Relaxed point defects in Ag2InGaTe2Se2 (C2)

Each is one defect in a periodic cell, named by the atoms that it adds and removes. Nearby atoms may have rearranged, and its site needn't be the most stable one. Unless it was free, the lattice is the bulk crystal's, which may come from another functional.

One Se vacancy (Ag12Ga6In6Se11Te12, charge +2), relaxed in r2SCAN+rVV10:
47
Lattice="8.9067 5.9254 4.4916 8.9067 -5.9254 4.4916 8.6755 0 -8.7232" pbc="T T T"
Te 13.273 1.539 -6.381
Se 10.815 -1.486 -4.536
In 8.663 -0.014 -4.327
Se 15.366 4.416 -4.305
Se 15.377 -1.403 -4.237
Ag 13.013 -0.166 -4.239
Ag 17.576 5.809 -4.141
Ga 15.505 -3.217 -2.75
Ag 10.961 -2.827 -2.287
Ag 20.037 -2.728 -2.162
Ga 11.016 3.149 -2.154
Te 8.903 1.621 -2.095
Te 13.114 1.563 -2.098
Ga 19.805 3.103 -2.087
Te 13.306 -4.287 -2.038
Te 17.71 -4.233 -2.044
Te 17.649 1.622 -2.024
Ag 15.344 3.132 -1.993
Se 6.606 -1.412 -0.161
Se 11.015 4.439 -0.087
In 4.414 0.022 0.01
Ag 8.892 -0.11 0.055
Ag 13.231 5.808 0.086
Se 11.018 -1.661 0.197
In 22.12 -0.017 0.166
Ag 18.295 0.283 0.197
Se 20.017 -1.555 0.257
In 12.427 0.456 0.31
Se 15.447 4.423 0.301
Ag 6.727 -2.708 2.128
Te 13.219 -4.289 2.218
Te 8.854 1.634 2.206
Ga 11.034 -2.872 2.318
Ag 11.156 3.145 2.28
Ga 15.472 3.14 2.336
Te 8.923 -4.359 2.402
Te 17.574 1.589 2.405
Ga 6.696 3.083 2.386
Te 13.393 1.562 2.578
Ag 15.484 -3.098 3.022
Se 11.045 -1.482 4.292
In 8.93 0.015 4.438
In 17.754 -0.034 4.638
Se 11.163 4.463 4.63
Ag 13.232 -0.193 4.721
Se 15.551 -1.41 4.935
Te 13.329 1.686 6.704

One Se vacancy (Ag12Ga6In6Se11Te12), relaxed in r2SCAN+rVV10:
47
Lattice="8.9067 5.9254 4.4916 8.9067 -5.9254 4.4916 8.6755 0 -8.7232" pbc="T T T"
Ag 8.75 0.029 -8.605
Se 10.873 -1.447 -4.478
Ag 13.166 -0.119 -4.389
In 8.722 0.07 -4.375
Se 15.446 4.47 -4.316
Se 15.387 -1.515 -4.111
Te 13.154 -4.254 -2.067
Ag 19.652 -2.831 -2.068
Ag 10.83 -2.745 -2.085
Te 13.13 1.501 -2.144
Te 8.876 1.646 -2.073
Te 17.246 -4.099 -1.983
Te 17.643 1.617 -2.001
Ga 11.06 3.076 -2.009
Ag 15.302 3.142 -1.999
Ga 19.802 3.117 -2.012
Ga 15.077 -2.44 -1.836
Se 6.55 -1.515 -0.167
In 13.683 -0.522 -0.213
Ag 8.828 -0.173 0.01
In 4.431 0.027 -0.004
Se 11.038 4.407 0.031
Ag 13.288 5.793 0
Se 11.163 -1.433 0.246
In 22.185 0.023 0.191
Ag 18.362 0.182 0.162
Se 15.518 4.44 0.315
Se 20.124 -1.621 0.36
Te 13.379 1.405 2.009
Te 13.211 -4.301 2.186
Ag 6.632 -2.794 2.195
Te 8.767 1.569 2.205
Ga 11.078 -2.759 2.26
Te 4.466 1.675 2.25
Ga 15.373 3.031 2.3
Te 8.963 -4.27 2.379
Te 17.534 1.535 2.35
Ag 11.128 3.029 2.38
Ga 6.655 3.116 2.383
Ag 15.441 -3.043 3.036
Se 11.069 -1.471 4.338
Ag 13.252 0 4.333
In 8.868 -0.039 4.465
In 17.799 -0.011 4.638
Se 11.162 4.45 4.65
Se 15.545 -1.328 4.943
Te 13.258 1.592 6.615

One Se vacancy (Ag12Ga6In6Se11Te12, charge -2), relaxed in r2SCAN+rVV10:
47
Lattice="8.9067 5.9254 4.4916 8.9067 -5.9254 4.4916 8.6755 0 -8.7232" pbc="T T T"
Te 13.209 1.633 -6.396
Se 10.949 -1.45 -4.357
In 8.784 0.073 -4.361
Se 15.511 -1.514 -4.316
Se 15.38 4.342 -4.283
Ag 13.303 -0.033 -4.175
Te 17.612 -4.319 -2.163
Te 8.727 1.875 -2.184
Ag 10.887 -2.955 -2.072
Ga 11.121 3.059 -2.106
Te 13.475 -4.051 -2.023
Te 21.962 1.566 -1.972
Ag 15.383 2.854 -1.976
Ag 19.82 -2.691 -1.853
Ga 15.689 -2.353 -1.944
Ga 19.771 3.041 -1.854
Te 13.076 1.332 -1.792
Te 17.731 1.33 -1.803
Se 6.713 -1.388 -0.201
Ag 16.33 -0.702 -0.09
Ag 8.973 0.06 -0.062
Se 11.09 4.53 -0.112
Ag 13.353 -5.901 0.014
In 4.451 -0.021 0.063
Se 11.071 -1.543 0.267
Se 15.55 4.448 0.255
In 22.198 0.039 0.37
Se 19.989 -1.368 0.468
In 13.604 -0.504 0.684
Ag 15.269 -2.355 1.997
Ag 6.643 -2.778 2.05
Te 17.509 1.381 2.062
Te 8.848 1.682 2.222
Te 8.902 -4.406 2.299
Te 13.218 -4.291 2.305
Ga 10.995 -2.848 2.289
Ga 6.668 3.135 2.308
Ga 15.498 3.102 2.301
Ag 11.018 3.37 2.27
Te 13.275 1.804 2.417
Se 11.089 -1.492 4.331
In 8.921 0.021 4.449
Ag 13.346 -0.056 4.47
In 17.765 -0.015 4.461
Ag 8.952 5.718 4.474
Se 15.594 -1.494 4.737
Se 11.214 4.373 4.8

One Se vacancy (Ag12Ga6In6Se11Te12, charge -1, atomic moments summing to 0.7 μB), relaxed in r2SCAN+rVV10:
47
Lattice="8.9067 5.9254 4.4916 8.9067 -5.9254 4.4916 8.6755 0 -8.7232" pbc="T T T"
Te 13.224 1.634 -6.381
Se 10.929 -1.461 -4.359
In 8.764 0.066 -4.318
Se 15.397 4.365 -4.299
Se 15.498 -1.519 -4.216
Ag 13.26 -0.079 -4.205
Te 8.707 1.886 -2.167
Te 17.637 -4.293 -2.12
Ag 10.863 -2.957 -2.086
Ga 11.085 3.088 -2.083
Te 13.438 -4.091 -1.994
Te 21.976 1.571 -1.99
Ag 15.407 2.91 -1.985
Ga 15.637 -2.486 -1.931
Te 13.092 1.392 -1.874
Ga 19.8 3.042 -1.859
Ag 19.859 -2.665 -1.834
Te 17.722 1.351 -1.816
Se 6.707 -1.411 -0.189
Ag 16.342 -0.69 -0.12
Ag 8.964 0.043 -0.064
Se 11.081 4.504 -0.058
Ag 13.338 5.913 0.045
In 4.486 0.019 0.059
Se 11.096 -1.528 0.251
In 22.2 0.036 0.348
Se 15.538 4.439 0.276
Se 19.979 -1.345 0.485
In 13.571 -0.389 0.469
Ag 15.255 -2.331 1.897
Ag 6.653 -2.781 2.093
Te 17.501 1.352 2.062
Te 8.853 1.655 2.226
Te 8.918 -4.377 2.305
Te 13.223 -4.256 2.283
Ga 11.009 -2.818 2.292
Ga 6.688 3.134 2.3
Ga 15.495 3.074 2.312
Ag 11.046 3.327 2.333
Te 13.285 1.719 2.407
Se 11.086 -1.498 4.351
Ag 13.36 -0.102 4.487
In 8.924 0.014 4.457
In 17.761 -0.018 4.482
Ag 8.96 5.757 4.486
Se 15.606 -1.518 4.717
Se 11.219 4.412 4.791

One Se vacancy (Ag12Ga6In6Se11Te12, charge +1, atomic moments summing to 0.6 μB), loosely relaxed in r2SCAN+rVV10:
47
Lattice="8.9067 5.9254 4.4916 8.9067 -5.9254 4.4916 8.6755 0 -8.7232" pbc="T T T"
Ag 8.627 0.004 -8.553
Te 13.292 1.501 -6.351
Se 10.822 -1.514 -4.532
Se 15.373 -1.446 -4.263
In 8.677 -0.023 -4.326
Se 15.357 4.465 -4.314
Ag 13.005 -0.171 -4.162
Ga 15.595 -3.348 -2.87
Ag 11.018 -2.894 -2.304
Ag 20.186 -2.649 -2.264
Ga 11.097 3.108 -2.213
Te 17.626 1.613 -2.07
Te 8.899 1.656 -2.123
Ga 19.785 3.098 -2.099
Te 13.38 -4.314 -2.024
Te 17.821 -4.154 -1.979
Te 13.147 1.515 -2.016
Ag 15.324 3.153 -2.034
Se 6.654 -1.354 -0.157
Se 11.007 4.392 -0.109
Ag 8.987 -0.13 0.03
In 4.412 0.006 0.015
Se 11.105 -1.745 0.121
Ag 13.231 5.744 0.089
Se 19.998 -1.552 0.214
In 22.084 -0.002 0.176
Ag 18.256 0.273 0.153
Se 15.484 4.401 0.306
In 11.808 0.813 0.388
Ag 6.706 -2.719 2.079
Te 13.199 -4.332 2.218
Ga 11.004 -2.902 2.204
Te 8.863 1.675 2.203
Te 8.896 -4.394 2.374
Te 17.608 1.571 2.385
Ga 6.689 3.094 2.401
Ag 11.281 3.1 2.35
Ga 15.504 3.141 2.374
Te 13.548 1.493 2.503
Ag 15.453 -3.114 3.022
Se 11.023 -1.489 4.191
In 8.904 -0.004 4.398
In 17.753 -0.072 4.604
Se 11.123 4.491 4.637
Ag 13.195 -0.177 4.676
Se 15.526 -1.419 4.93
Te 13.304 1.674 6.688
